Relaxed structures: BaMo on amorphous Al2O3

The learned potential PET-MAD made the oxide and the electrode by melting and quenching. DFT then relaxed the atoms toward forces of 0.1 eV/Å.

A periodic stack of oxide and electrode (Al58Ba16Mo15O87), relaxed in r2SCAN:
176
Lattice="10.5 0 0 0 10.5 0 0 0 27.7612" pbc="T T T"
O 8.563 8.682 0.034
O 0.541 0.129 0.428
O 6.209 0.288 0.424
O 8.468 1.959 0.499
O 5.959 7.661 0.453
Al 6.864 9.135 0.688
Al 6.724 6.133 0.772
Al 9.669 7.512 0.821
Al 9.983 1.335 1.142
Al 3.701 6.356 1.35
Al 1.97 9.295 1.375
Al 2.521 1.859 1.516
O 5.254 5.33 1.544
O 8.272 6.68 1.688
O 0.667 8.034 1.782
Al 7.299 1.126 1.854
O 0.814 2.166 2.144
O 3.394 8.074 2.102
O 3.437 3.162 2.232
O 2.635 0.237 2.305
O 6.289 2.478 2.337
O 7.154 9.75 2.361
Al 5.146 3.74 2.509
O 2.474 5.591 2.468
O 9.085 1 2.669
Al 1.369 6.87 3.026
Al 8.567 6.337 3.347
O 10.34 6.107 3.473
Al 2.755 4.099 3.633
Al 10.394 1.553 3.672
Al 3.901 8.375 3.809
Al 7.098 9.252 4.04
Al 2.583 0.613 4.058
O 4.474 4.515 4.073
O 8.272 4.734 4.053
O 8.248 7.805 4.287
O 2.269 7.633 4.382
O 5.606 8.162 4.386
O 0.888 0.274 4.539
O 2.926 2.247 4.614
Al 10.182 4.738 4.623
O 3.715 9.94 4.705
O 10.217 2.902 4.77
O 1.535 4.716 4.875
O 7.235 0.184 4.99
Al 4.708 5.004 5.749
Al 7.771 4.544 5.788
O 5.686 2.631 5.868
Al 8.847 7.492 5.948
Al 3.984 2.366 6.079
O 6.341 5.583 6.071
O 9.242 5.685 6.073
O 4.08 6.701 6.082
Al 2.332 7.372 6.15
Al 5.762 7.486 6.108
Al 6.97 1.446 6.172
Al 0.57 9.947 6.191
O 10.209 8.45 6.35
Al 10.033 2.48 6.518
O 8.241 2.893 6.473
Al 3.793 9.918 6.523
O 3.514 4.015 6.662
Al 1.81 4.586 6.658
O 2.206 9.1 6.722
O 7.374 7.99 6.807
O 10.294 0.815 6.957
O 3.698 1.014 7.128
O 5.071 8.887 7.167
O 1.713 6.218 7.29
O 0.639 3.531 7.38
O 6.887 0.523 7.691
Al 6.759 9.249 8.105
Ba 10.009 7.479 9.137
Ba 8.903 1.052 9.309
Ba 3.762 7.383 9.314
Ba 4.692 0.925 9.752
Ba 1.29 3.933 10.123
Ba 6.787 5.158 10.924
Mo 7.218 8.873 10.958
Mo 1.312 0.291 11.575
Mo 2.057 8.51 12.016
Mo 9.692 9.367 11.982
Mo 5.199 7.704 12.285
Mo 0.245 6.702 12.475
Mo 2.915 6.247 12.665
Mo 4.118 9.844 12.837
Ba 9.023 2.265 13.035
Mo 8.312 7.611 13.004
Mo 6.71 10.041 13.148
Ba 3.343 2.572 13.291
Mo 1.311 10.438 13.898
Mo 3.257 7.931 14.406
Mo 0.616 8.181 14.439
Mo 8.862 9.559 14.417
Mo 5.958 8.048 14.533
Ba 6.094 5.05 14.894
Ba 1.224 5.044 15.356
Ba 5.546 0.384 16.104
Ba 9.32 1.826 17.053
Ba 8.461 7.765 17.094
Ba 2.043 9.648 17.158
Ba 5.331 5.281 18.974
Ba 0.89 5.945 19.376
O 8.869 1.462 19.479
Al 8.255 10.271 19.839
O 6.475 3.389 20.532
Al 7.889 2.325 20.619
O 2.187 9.504 20.634
O 9.835 9.58 20.699
O 6.699 6.131 20.91
O 9.498 6.539 20.857
O 3.047 6.505 20.951
O 7.155 0.716 21.149
O 4.476 1.295 21.125
O 1.104 1.753 21.212
O 5.017 8.783 21.204
Al 8.246 5.336 21.321
Al 0.801 10.376 21.278
O 3.482 3.633 21.435
O 9.028 3.573 21.38
Al 3.225 8.289 21.351
Al 2.851 1.895 21.575
Al 5.182 2.906 21.555
Al 6.362 7.662 21.712
Al 9.409 8.135 21.7
Al 5.613 10.472 21.662
Al 0.15 3.137 22.056
Al 2.787 5.167 22.115
O 7.786 8.524 22.08
O 0.961 4.828 22.308
O 0.691 10.2 23.018
O 8.464 5.647 23.105
O 0.05 7.635 23.08
O 2.897 8.139 23.09
O 2.877 1.476 23.293
O 5.376 2.839 23.296
Al 10.264 5.91 23.345
O 5.849 7.23 23.372
O 5.316 10.483 23.405
O 3.728 5.429 23.635
O 0.272 2.56 23.729
Al 4.138 7.185 23.945
Al 1.358 0.971 24.103
Al 1.249 8.677 24.08
Al 4.465 1.472 24.184
Al 7.164 6.289 24.232
Al 4.869 4.169 24.421
O 6.177 5.099 24.954
O 0.028 5.288 24.987
Al 5.586 9.625 24.979
O 2.039 10.035 25.037
O 3.843 2.977 25.229
Al 0.202 3.384 25.36
O 1.883 7.293 25.352
O 4.48 8.2 25.39
O 8.313 6.886 25.484
O 7.176 9.388 25.504
O 4.808 0.555 25.712
O 10.281 9.185 25.673
O 1.163 1.72 25.852
Al 8.632 8.639 25.969
O 9.132 3.62 26.148
Al 2.607 2.705 26.405
Al 9.047 5.469 26.356
Al 1.356 5.924 26.425
O 1.579 4.128 26.465
Al 3.114 7.964 26.478
Al 1.054 10.152 26.529
O 6.133 2.765 26.904
Al 5.208 1.371 27.221
Al 7.735 3.228 27.226
O 10.317 6.328 27.38
O 2.403 9.216 27.447
O 7.688 5.03 27.54
O 2.935 6.472 27.491
O 3.387 1.813 27.719

A periodic stack of oxide and electrode (Al58Ba16Mo15O87), relaxed in r2SCAN:
176
Lattice="10.5 0 0 0 10.5 0 0 0 27.659" pbc="T T T"
Al 2.108 3.574 0.024
O 8.091 10.409 0.043
Al 4.957 4.748 0.313
Al 7.591 6.496 0.32
O 4.587 9.778 0.614
O 3.289 4.612 0.718
O 5.085 1.763 0.775
O 3.371 7.774 0.987
Al 6.683 2.47 1.067
O 0.757 5.676 1.114
Al 2.621 9.471 1.054
Al 0.565 1.437 1.222
O 6.886 7.97 1.273
O 1.119 3.072 1.447
Al 1.884 6.982 1.514
O 6.088 4.067 1.577
Al 5.097 8.049 1.577
Al 8.374 0.044 1.749
O 2.089 0.605 1.724
Al 5.221 0.389 1.987
O 1.227 8.582 2.056
O 6.967 1.045 2.195
O 7.889 5.968 2.211
O 9.72 1.13 2.312
O 9.008 9.082 2.4
Al 1.499 4.573 2.489
O 5.123 6.517 2.654
Al 7.963 7.725 2.791
O 2.411 6.096 2.946
O 5.253 9.316 2.87
Al 2.625 1.699 3.024
Al 6.325 5.161 2.988
O 2.728 3.431 3.322
O 4.287 1.2 3.382
Al 0.008 8.563 3.501
Al 9.099 5.388 3.551
O 9.506 7.085 3.73
O 0.182 4.587 3.812
Al 3.83 6.283 4
Al 10.075 1.073 4.054
O 1.319 1.336 4.193
O 7.616 4.618 4.22
O 5.082 4.704 4.314
O 7.051 7.849 4.34
Al 5.609 8.844 4.503
O 9.81 9.925 4.646
Al 3.646 3.819 4.778
O 4.077 7.914 4.825
O 1.208 8.233 4.871
O 8.991 1.978 5.125
Al 4.697 1.133 5.173
O 2.761 5.225 5.284
O 6.042 10.409 5.267
Al 1.041 4.716 5.433
O 6.155 2.372 5.573
Al 2.73 8.824 5.566
O 3.205 0.019 5.7
Al 7.397 1.118 5.703
Al 6.547 4.269 5.749
O 3.526 2.407 5.795
Al 1.94 1.452 5.914
Al 7.233 7.087 6.003
O 0.948 3.105 6.212
Al 0.797 7.496 6.504
Al 9.74 9.959 6.452
O 0.421 5.83 6.58
Al 9.929 2.218 6.723
O 0.499 0.719 6.757
O 8.359 0.414 6.987
O 2.309 8.141 7.144
O 10.062 8.48 7.288
Mo 6.549 5.775 7.921
O 9.373 2.877 8.199
Ba 4.606 8.386 8.265
Mo 8.681 7.06 8.375
Ba 4.801 2.865 8.776
Mo 8.091 4.247 9.016
Ba 0.969 4.554 8.993
Ba 8.298 0.818 9.746
Ba 0.745 8.776 9.996
Mo 7.232 7.873 10.084
Mo 5.773 5.758 10.382
Mo 8.966 5.998 10.657
Mo 7.15 3.917 11.219
Ba 4.94 9.46 12.25
Mo 8.466 8.121 12.353
Ba 3.167 5.556 12.521
Mo 6.579 6.541 12.639
Mo 0.015 6.589 12.732
Mo 8.574 5.071 13.283
Ba 0.047 2.479 13.491
Ba 6.064 2.785 13.831
Mo 8.394 7.205 14.635
Mo 0.286 5.691 15.095
Ba 1.014 8.797 15.418
Mo 8.927 4.541 15.744
Ba 7.316 9.861 15.785
Ba 5.415 6.146 16.162
Mo 8.68 6.738 16.925
Ba 7.487 3.098 18.548
Ba 0.678 5.415 18.588
Al 7.67 6.344 19.373
O 8.762 4.977 19.914
Ba 4.748 8.201 19.876
Ba 8.988 9.251 20.028
O 0.41 0.536 20.419
O 3.319 10.437 20.428
O 0.984 8.35 20.702
O 8.251 1.535 20.766
O 7.155 7.31 20.866
Al 1.669 9.96 20.886
Al 9.937 1.619 21.319
O 5.382 2.388 21.349
Al 3.891 1.255 21.433
O 0.102 3.23 21.39
O 0.893 5.582 21.379
Al 9.4 4.569 21.477
O 2.916 2.712 21.772
Al 7.089 2.241 21.883
Al 1.395 7.19 21.948
Al 1.696 4.087 22.114
Al 4.454 3.74 22.295
O 7.908 3.723 22.268
O 3.082 7.562 22.273
O 3.239 5.007 22.596
O 5.68 5.12 22.579
Al 6.968 7.909 22.55
O 7.997 9.286 22.599
O 1.94 10.016 22.676
O 9.082 5.761 22.752
O 5.225 8.142 22.788
O 4.361 0.303 22.92
O 9.814 0.841 22.978
Al 4.357 6.392 23.061
Al 3.626 9.114 23.131
Al 7.405 5.171 23.295
O 6.914 1.291 23.395
Al 8.267 0.145 23.593
Al 0.826 0.329 23.738
O 0.847 4.261 23.695
O 0.853 7.257 23.718
Al 10.386 5.787 23.914
O 4.78 2.988 23.959
O 7.136 6.864 23.976
Al 5.256 1.277 24.059
O 1.326 1.694 24.769
O 4.774 6.039 24.856
O 3.241 8.734 24.868
Al 5.313 4.331 25.002
O 7.087 4.421 24.976
Al 0.462 3.255 25.073
O 0.698 9.797 25.145
Al 1.466 8.178 25.23
O 8.231 10.463 25.339
O 9.665 5.257 25.376
O 9.344 2.644 25.489
Al 6.256 6.994 25.581
O 4.754 0.728 25.689
O 5.793 8.745 25.991
Al 8.42 4.081 26.16
Al 1.457 0.63 26.256
Al 4.195 9.531 26.3
O 1.02 4.153 26.508
O 0.974 7.136 26.534
O 7.891 7.534 26.511
Al 7.504 9.241 26.49
Al 8.799 1.253 26.567
O 4.937 3.599 26.563
Al 4.34 1.961 26.887
O 2.605 2.008 27.015
Al 0.054 5.681 27.002
O 2.473 9.853 26.982
O 0.023 1.021 27.284
O 7.769 2.585 27.349
O 5.965 6.029 27.266
O 8.786 5.201 27.565

A periodic stack of oxide and electrode (Al58Ba16Mo15O87), relaxed in r2SCAN:
176
Lattice="10.5 0 0 0 10.5 0 0 0 26.557" pbc="T T T"
O 10.24 10.157 0.012
O 7.665 8.337 0.218
Al 9.913 3.276 0.432
O 2.114 5.846 0.587
Al 0.429 6.286 0.726
O 6.997 5.594 0.849
O 1.227 3.192 1.142
O 4.392 1.57 1.338
O 9.179 1.848 1.332
O 4.25 4.517 1.384
O 9.932 4.906 1.371
O 2.886 9.58 1.513
O 6.784 0.134 1.605
O 6.668 3.174 1.597
Al 10.094 0.329 1.671
Al 5.011 10.314 1.752
Al 7.519 1.684 1.924
O 0.493 7.678 1.917
Al 7.406 8.936 1.913
Al 2.947 5.472 2.095
Al 4.992 3.081 2.168
O 5.614 8.572 2.159
O 1.065 0.956 2.33
Al 2.037 8.326 2.506
O 9.123 9.545 2.465
Al 7.111 5.815 2.612
O 3.245 7.101 2.814
O 7.954 7.386 2.773
Al 1.453 2.803 2.863
Al 2.593 0.342 3.067
Al 9.7 4.643 3.125
Al 9.628 7.844 3.213
O 4.366 0.085 3.421
O 2.228 4.559 3.439
Al 4.873 7.569 3.426
O 7.999 4.539 3.481
O 5.655 5.994 3.594
O 7.596 1.747 3.665
O 10.44 3.17 3.763
O 10.129 6.148 3.798
O 2.576 1.919 3.924
O 5.418 3.342 3.871
O 1.757 9.431 3.897
Al 7.228 3.327 4.562
O 4.892 8.511 4.929
Al 5.004 4.701 4.995
O 10.036 8.236 4.969
O 9.846 0.464 5.054
Al 8.055 0.827 5.107
Al 4.973 10.299 5.069
Al 2.429 5.057 5.233
Al 10.22 2.22 5.277
Al 0.563 9.623 5.288
O 3.879 6.094 5.432
Al 10.141 6.509 5.535
O 6.55 0.236 5.676
Al 2.791 2.119 5.68
O 8.511 2.52 5.78
O 3.526 3.72 5.782
O 6.473 4.306 5.937
O 3.704 0.602 6.101
O 1.107 5.732 6.083
O 1.134 2.422 6.237
Al 4.638 7.443 6.337
O 8.857 5.831 6.424
O 1.323 9.714 6.83
O 6.117 6.834 6.985
Al 7.299 5.524 7.195
O 3.826 8.441 7.513
Al 2.964 10.038 7.533
Ba 6.249 2.472 8.115
Ba 10.343 4.258 8.057
Ba 6.249 8.093 9.212
Ba 10.47 10.011 9.216
Ba 2.779 7.038 9.909
Mo 7.641 4.849 10.157
Ba 2.935 2.312 11.028
Mo 8.827 7.01 10.971
Mo 5.428 4.835 11.152
Mo 10.448 5.268 11.407
Ba 7.165 0.557 11.474
Mo 9.087 3.227 11.504
Mo 6.561 6.483 12.45
Mo 0.39 7.382 12.601
Mo 6.929 3.564 12.652
Mo 8.181 8.285 13.239
Mo 8.855 5.475 13.483
Ba 3.724 8.153 13.783
Ba 10.48 0.503 13.934
Mo 6.136 5.19 14.636
Mo 9.889 7.456 14.74
Ba 1.716 4.745 14.811
Mo 8.113 3.689 14.988
Ba 6.296 0.661 15.29
Mo 7.05 7.308 15.315
Mo 8.551 5.709 16.416
Ba 4.964 7.293 17.779
Ba 0.078 7.888 17.904
Ba 10.091 3.165 18.01
Al 2.926 4.649 18.553
Ba 2.556 0.589 18.669
Ba 6.126 3.436 18.705
O 2.849 3.091 19.488
O 4.301 5.366 19.473
Al 8.378 5.815 19.478
O 8.374 1.919 19.917
O 3.443 8.96 20.042
O 6.799 5.448 20.13
O 8.792 7.653 20.162
O 6.547 9.941 20.214
O 1.046 7.371 20.359
O 0.288 3.032 20.533
Al 7.36 8.435 20.735
Al 7.166 1.015 20.797
O 5.705 7.742 20.797
Al 4.932 9.382 20.849
O 0.532 0.423 20.87
Al 5.253 5.986 20.883
Al 1.98 3.01 20.985
O 9.537 5.416 21.012
Al 9.708 1.597 21.13
O 5.719 1.913 21.133
Al 2.534 7.821 21.092
Al 10.127 7.05 21.268
O 3.515 6.454 21.755
O 8.424 0.374 21.92
O 2.715 1.615 21.88
Al 10.324 4.176 22.014
Al 1.632 0.207 22.181
O 1.67 4.326 22.196
O 4.599 10.255 22.325
Al 4.461 1.775 22.362
O 2.001 8.944 22.395
O 7.585 8.367 22.503
O 9.737 2.61 22.643
O 5.964 5.758 22.641
O 4.331 3.708 22.748
Al 3.129 5.076 22.836
O 10.393 7.321 23.061
Al 6.474 7.273 23.344
Al 8.216 9.861 23.32
O 7.145 3.068 23.595
Al 5.844 4.245 23.555
O 9.635 4.797 23.698
O 0.88 0.12 23.808
Al 0.886 8.748 23.805
O 5.042 8.159 23.95
O 4.835 1.399 24.108
Al 5.044 9.999 24.073
Al 8.927 3.156 24.155
O 6.772 10.286 24.19
Al 9.372 6.399 24.301
O 9.461 9.212 24.42
Al 6.85 1.538 24.536
O 3.261 5.754 24.476
O 8.665 1.326 24.632
O 7.578 6.754 24.671
Al 3.747 7.4 24.919
Al 10.265 0.743 25.052
O 2.304 8.519 25.142
O 5.707 4.625 25.306
O 0.267 2.459 25.514
O 3.435 3.299 25.769
O 8.534 3.721 25.908
O 10.062 7.031 25.886
O 4.573 10.101 25.931
O 2.514 0.993 25.979
Al 4.409 1.666 25.953
O 6.2 2.144 26.026
Al 4.044 4.989 26.062
Al 9.275 8.677 26.104
Al 1.908 2.589 26.203
O 4.788 6.829 26.247
Al 6.623 6.882 26.269
Al 2.835 9.833 26.285
Al 6.857 3.868 26.503

A periodic stack of oxide and electrode (Al58Ba16Mo15O87), relaxed in r2SCAN:
176
Lattice="10.5 0 0 0 10.5 0 0 0 28.205" pbc="T T T"
O 1.489 2.249 0.034
O 2.788 4.373 0.207
Al 2.946 6.196 0.178
O 6.35 3.948 0.312
O 9.159 4.679 0.414
Al 0.496 0.821 0.494
O 6.617 6.421 0.487
Al 5.902 2.249 0.563
O 4.146 1.806 0.713
Al 3.677 0.042 0.822
O 1.862 10.156 0.85
O 1.177 6.423 0.995
Al 1.263 8.281 1.049
Al 2.825 2.92 1.121
Al 5.767 7.942 1.152
Al 7.572 5.097 1.26
O 9.886 8.625 1.271
Al 10.296 5.545 1.505
O 4.149 6.908 1.537
O 5.063 9.744 1.601
O 10.293 1.47 1.986
O 6.375 1.773 2.195
O 8.858 6.407 2.205
O 8.148 10.134 2.589
Al 6.384 0.005 2.659
O 0.381 4.436 2.73
O 6.72 8.038 2.654
O 2.013 8.171 2.723
Al 8.579 8.355 2.657
Al 0.659 2.702 2.929
O 2.457 2.71 2.852
O 7.507 4.426 2.892
Al 3.347 6.927 3.157
Al 9.316 0.784 3.434
Al 6.744 2.969 3.591
O 2.835 5.323 3.77
Al 8.277 5.873 3.855
Al 0.984 8.608 4.064
O 7.972 1.78 4.191
O 5.091 3.299 4.236
O 10.276 9.897 4.157
O 5.86 9.985 4.248
O 10.489 1.991 4.348
Al 0.968 5.25 4.298
O 8.717 7.698 4.341
Al 3.266 3.533 4.362
Al 6.066 8.071 4.377
O 4.227 7.796 4.513
O 6.627 6.309 4.609
O 9.625 5.193 4.831
O 0.995 6.973 4.828
O 1.544 3.875 5.316
O 1.769 9.303 5.477
O 7.177 3.678 5.642
Al 0.493 2.54 5.919
Al 3.343 8.615 5.893
Al 8.133 2.081 5.986
O 3.6 2.514 5.973
Al 6.637 5.338 6.044
Al 0.132 10.26 5.996
Al 5.929 10.272 5.99
Al 5.359 3.027 6.143
Al 8.439 7.913 6.106
O 6.822 8.664 6.092
O 9.175 0.695 6.421
O 6.401 1.421 6.442
O 1.287 1.113 6.607
Al 9.518 5.036 6.592
Al 0.957 7.385 6.597
O 4.275 9.944 6.561
O 10.041 8.556 6.685
O 9.574 3.257 6.759
O 5.206 4.79 6.805
O 8.085 6.168 6.833
O 2.651 7.534 7.132
Al 3.042 1.294 7.248
O 0.32 5.925 7.379
Ba 2.914 4.775 7.935
Mo 5.643 2.114 8.868
Ba 4.012 8.976 9.224
Ba 9.555 1.363 9.265
Ba 6.66 5.239 9.541
Mo 3.463 1.527 9.83
Ba 10.416 6.682 10.066
Mo 6.207 1.214 10.921
Mo 1.817 3.277 10.907
Mo 1.753 0.558 11.339
Mo 4.652 3.355 11.382
Mo 7.918 3.218 11.868
Mo 10.455 4.027 12.178
Ba 6.518 8.315 12.225
Mo 4.116 0.549 12.331
Mo 10.485 1.74 12.681
Ba 3.088 6.08 12.942
Mo 7.89 0.472 12.979
Mo 2.817 2.563 13.015
Mo 6.054 4.274 13.024
Mo 5.874 1.712 13.636
Ba 0.775 9.368 13.857
Mo 8.481 2.434 14.101
Ba 8.622 5.908 14.376
Ba 4.519 9.865 15.629
Ba 0.958 3.074 15.871
Ba 8.412 0.036 16.332
Ba 5.448 3.558 16.286
Ba 1.685 9.195 18.967
Ba 8.465 3.65 20.071
O 3.617 8.739 20.539
Ba 6.857 10.324 20.63
O 1.63 0.14 21.208
O 0.108 2.779 21.268
O 6.508 7.702 21.284
Al 0.808 6.955 21.438
Al 4.752 7.826 21.522
O 9.437 10.392 21.515
Al 0.232 1.069 21.736
O 6.387 3.51 21.694
O 4.435 6.03 21.832
Al 2.78 9.576 22.031
O 1.493 5.398 22.183
O 9.569 7.418 22.238
Al 5.869 5.052 22.325
Al 0.857 3.732 22.535
Al 7.758 7.365 22.466
O 1.963 8.021 22.615
O 4.548 9.192 22.739
Al 9.583 9.153 22.72
Al 3.211 5.036 22.798
O 6.862 0.967 22.855
O 2.538 3.352 23.058
Al 6.109 2.534 23.264
O 7.17 5.907 23.285
O 7.9 8.923 23.361
O 0.052 1.509 23.557
O 2.635 0.141 23.673
O 4.956 4.263 23.668
O 10.269 4.067 23.902
O 4.706 1.573 24.094
O 0.028 9.508 24.122
O 7.603 3.249 24.183
Al 2.416 7.509 24.235
Al 4.332 10.141 24.226
Al 7.262 10.374 24.15
O 3.236 5.975 24.321
Al 3.2 2.425 24.444
Al 9.233 2.436 24.458
Al 1.143 0.436 24.641
Al 7.506 4.931 24.761
Al 0.128 5.42 25.007
O 0.839 7.05 25.015
O 8.406 0.781 25.134
O 3.447 8.64 25.132
O 5.901 9.949 25.235
Al 4.382 5.077 25.375
O 1.823 1.901 25.503
Al 0.069 8.579 25.617
O 8.946 5.389 25.698
O 3.496 3.612 25.799
O 6.161 5.115 25.866
O 1.271 9.816 26.178
O 9.224 2.732 26.35
O 0.754 4.541 26.462
O 9.303 8.247 26.667
Al 2.815 9.115 26.689
Al 8.368 1.277 26.826
Al 2.015 3.277 26.78
Al 9.566 4.301 26.988
O 4.195 5.976 27.042
Al 5.928 10.073 27.016
O 4.157 10.075 27.349
O 6.667 1.211 27.475
Al 5.762 5.38 27.568
O 2.394 7.892 27.84
O 9.45 0.318 27.855
O 6.944 9.022 28.076
Al 8.806 9.095 28.054

A periodic stack of oxide and electrode (Al58Ba16Mo15O87), relaxed in r2SCAN:
176
Lattice="10.5 0 0 0 10.5 0 0 0 27.1878" pbc="T T T"
O 4.289 2.293 0
O 3.643 5.205 0.03
O 5.561 10.259 0.122
O 9.884 7.271 0.163
Al 5.503 8.55 0.226
O 6.493 3.922 0.268
Al 4.803 3.94 0.482
O 0.1 1.536 0.593
O 7.224 8.127 0.688
Al 0.25 3.315 0.808
Al 2.097 5.184 0.935
Al 5.39 1.185 1.009
O 4.135 8.174 1.237
O 0.269 9.41 1.176
Al 7.585 3.388 1.489
O 1.857 3.547 1.647
O 7.072 1.623 1.705
O 9.334 3.802 1.772
O 1.357 6.429 1.927
Al 0.022 7.71 1.874
Al 0.484 0.441 1.999
O 4.462 3.992 2.262
Al 7.387 7.67 2.377
O 4.397 1.349 2.494
O 8.913 6.817 2.622
Al 3.064 2.716 2.681
O 1.971 0.941 2.786
O 5.879 6.824 2.764
Al 7.766 0.482 2.9
O 7.251 4.484 2.85
Al 4.292 7.692 2.871
O 9.558 0.478 3.042
Al 5.608 5.073 3.12
Al 8.975 5.066 3.265
O 7.256 9.253 3.251
Al 3.466 0.203 3.461
O 3.396 6.381 3.637
Al 1.59 6.402 3.733
O 0.616 7.977 3.741
O 4.075 9.105 3.983
O 0.135 5.227 4.061
O 2.63 3.288 4.36
O 7.659 1.169 4.52
Al 9.581 0.657 4.837
O 5.41 5.149 4.837
O 10.144 2.322 5.015
O 3.529 0.933 5.052
Al 7.326 8.95 5.084
O 8.368 4.722 5.157
Al 10.473 8.635 5.274
Al 1.15 3.159 5.411
O 8.949 9.547 5.385
Al 3.786 5.849 5.504
O 7.272 7.296 5.487
O 0.753 10.276 5.483
O 1.939 6.015 5.556
Al 6.872 5.627 5.727
Al 3.725 2.679 5.767
Al 0.21 5.742 5.818
Al 4.455 9.051 5.855
O 6.088 9.963 5.939
Al 6.717 1.276 6.022
Al 9.013 3.314 6.049
Al 2.224 0.425 6.213
O 4.29 7.369 6.239
O 10.294 7.317 6.441
O 5.36 2.332 6.458
O 2.087 2.17 6.622
O 0.101 4.15 6.599
O 3.8 4.333 6.617
O 8.111 2.056 6.884
O 3.288 9.783 7.005
O 6.625 5.041 7.346
Al 5.282 3.926 7.735
Ba 2.03 7.725 8.25
Ba 8.331 6.863 8.571
Ba 1.902 3.566 9.023
Ba 4.426 0.529 9.225
Ba 9.108 1.088 9.294
Ba 4.715 6.004 10.916
Mo 1.66 10.206 10.94
Mo 10.134 8.774 11.045
Mo 0.281 5.537 11.241
Mo 1.564 7.474 12.142
Mo 0.698 2.971 12.201
Ba 7.975 3.654 12.335
Mo 9.102 6.857 12.287
Ba 6.777 9.229 12.407
Mo 0.192 0.488 12.585
Mo 2.167 4.832 13.112
Mo 2.593 9.414 13.209
Ba 3.898 1.957 13.286
Mo 3.539 6.792 13.741
Mo 10.37 8.46 13.875
Mo 10.484 5.307 14.142
Mo 0.592 2.839 14.528
Mo 1.001 10.493 14.841
Mo 1.525 7.047 15.095
Ba 7.359 6.382 15.293
Ba 8.344 1.053 15.36
Ba 3.318 4.552 16.36
Ba 3.787 9.185 16.427
Ba 10.111 8.307 17.762
Ba 10.2 4.093 18.302
Ba 6.002 7.298 19.57
O 3.514 7.726 19.98
O 8.628 3.011 20.142
O 1.697 5.089 20.111
O 0.793 7.869 20.098
O 5.178 10.084 20.063
Al 2.122 6.755 20.452
O 5.775 2.603 20.601
O 0.648 2.379 20.699
Al 3.784 9.296 20.728
O 2.273 10.262 20.655
Al 8.829 6.536 20.75
Al 7.234 3.669 20.901
O 10.011 10.473 20.906
Al 5.992 0.842 20.961
O 7.317 5.466 20.996
O 8.11 8.199 21.012
Al 0.804 9.302 21.036
Al 9.421 1.762 21.115
O 7.714 0.711 21.203
O 3.046 2.68 21.195
Al 1.601 3.811 21.251
Al 1.928 1.312 21.384
O 4.866 5.069 21.615
Al 4.575 3.392 21.683
Al 8.524 9.726 21.686
O 9.633 6.254 22.34
O 2.164 6.745 22.303
O 3.964 8.907 22.419
O 5.296 0.712 22.594
Al 6.338 5.521 22.64
O 6.957 3.553 22.696
O 0.58 8.805 22.716
O 9.56 2.33 22.84
O 1.35 0.909 23.007
O 1.494 3.833 23.037
Al 0.542 7.042 23.016
O 5.354 6.93 23.312
Al 3.599 7.276 23.273
O 8.859 9.993 23.433
O 4.409 3.22 23.527
Al 8.22 2.965 23.825
Al 4.646 9.826 23.804
Al 0.144 10.191 23.838
Al 5.467 1.847 23.939
Al 0.661 2.362 23.924
Al 2.913 4.027 24.145
Al 8.748 5.902 24.085
O 6.312 9.301 24.429
O 7.161 1.618 24.549
O 3.296 5.731 24.512
O 0.06 6.473 24.603
Al 6.427 7.451 24.623
O 8.942 4.25 24.699
O 3.433 8.533 24.73
O 4.33 0.789 24.844
Al 7.737 10.393 24.767
O 10.374 1.177 25.024
O 2.203 2.739 25.181
O 8.087 7.315 25.242
O 0.542 9.266 25.334
Al 2.169 8.972 25.915
Al 3.174 1.457 26.002
Al 3.69 6.57 26.035
O 5.32 7.302 26.098
Al 0.464 6.404 26.271
O 8.69 9.959 26.254
Al 0.021 0.153 26.501
O 2.071 7.245 26.507
O 2.215 0.114 26.592
Al 8.557 8.217 26.682
O 0.741 4.79 26.997
